Relaxed crystal structures

Na3ScO2(N3)2 (R-3m), relaxed in r2SCAN:
{"group": "R-3m", "cell": {"a": 3.276, "c": 47.54}, "sites": [["Sc", "3a", 0, 0, 0], ["Na", "3b", 0, 0, 0.5], ["Na", "6c", 0, 0, 0.7225], ["O", "6c", 0, 0, 0.3558], ["N", "6c", 0, 0, 0.0866], ["N", "6c", 0, 0, 0.1112], ["N", "6c", 0, 0, 0.1358]]}

Na3ScO2(N3)2 (R-3m), relaxed in HSE06:
{"group": "R-3m", "cell": {"a": 3.295, "c": 47.735}, "sites": [["Sc", "3a", 0, 0, 0], ["Na", "3b", 0, 0, 0.5], ["Na", "6c", 0, 0, 0.7225], ["O", "6c", 0, 0, 0.3555], ["N", "6c", 0, 0, 0.0869], ["N", "6c", 0, 0, 0.1112], ["N", "6c", 0, 0, 0.1355]]}

Na3ScO2(N3)2 (C2/m), relaxed in r2SCAN:
{"group": "C2/m", "cell": {"a": 5.646, "b": 3.285, "c": 15.655, "beta": 91.9}, "sites": [["Sc", "2a", 0, 0, 0], ["Na", "2d", 0, 0.5, 0.5], ["Na", "4i", 0.6802, 0, 0.1697], ["O", "4i", 0.3394, 0, 0.0683], ["N", "4i", 0.0177, 0, 0.2639], ["N", "4i", 0.0902, 0, 0.3347], ["N", "4i", 0.1626, 0, 0.4055]]}

Li3ScO2(N3)2 (C2/m), relaxed in r2SCAN:
{"group": "C2/m", "cell": {"a": 5.423, "b": 3.159, "c": 14.327, "beta": 92.79}, "sites": [["Sc", "2a", 0, 0, 0], ["Li", "2d", 0, 0.5, 0.5], ["Li", "4i", 0.6841, 0, 0.171], ["O", "4i", 0.3436, 0, 0.0773], ["N", "4i", 0.0225, 0, 0.2563], ["N", "4i", 0.0923, 0, 0.3349], ["N", "4i", 0.1619, 0, 0.4134]]}

Na3ScO2(N3)2 (C2/m), relaxed in r2SCAN:
{"group": "C2/m", "cell": {"a": 5.648, "b": 3.283, "c": 31.289, "beta": 91.88}, "sites": [["Na", "2a", 0, 0, 0], ["Na", "2c", 0, 0, 0.5], ["Na", "4i", 0.3622, 0, 0.1695], ["Na", "4i", 0.1815, 0, 0.3347], ["Sc", "4i", 0.6813, 0, 0.0847], ["O", "4i", 0.3419, 0, 0.0505], ["O", "4i", 0.0207, 0, 0.1188], ["N", "4i", 0.699, 0, 0.2167], ["N", "4i", 0.7719, 0, 0.2521], ["N", "4i", 0.8446, 0, 0.2875], ["N", "4i", 0.5183, 0, 0.3819], ["N", "4i", 0.5906, 0, 0.4174], ["N", "4i", 0.663, 0, 0.4528]]}

Na3ScO2(N3)2 (C2/m), relaxed in r2SCAN:
{"group": "C2/m", "cell": {"a": 5.655, "b": 3.279, "c": 15.836, "beta": 98.87}, "sites": [["Sc", "2a", 0, 0, 0], ["Na", "2c", 0, 0, 0.5], ["Na", "4i", 0.739, 0, 0.1697], ["O", "4i", 0.3627, 0, 0.0683], ["N", "4i", 0.1077, 0, 0.2639], ["N", "4i", 0.2042, 0, 0.3347], ["N", "4i", 0.3005, 0, 0.4055]]}
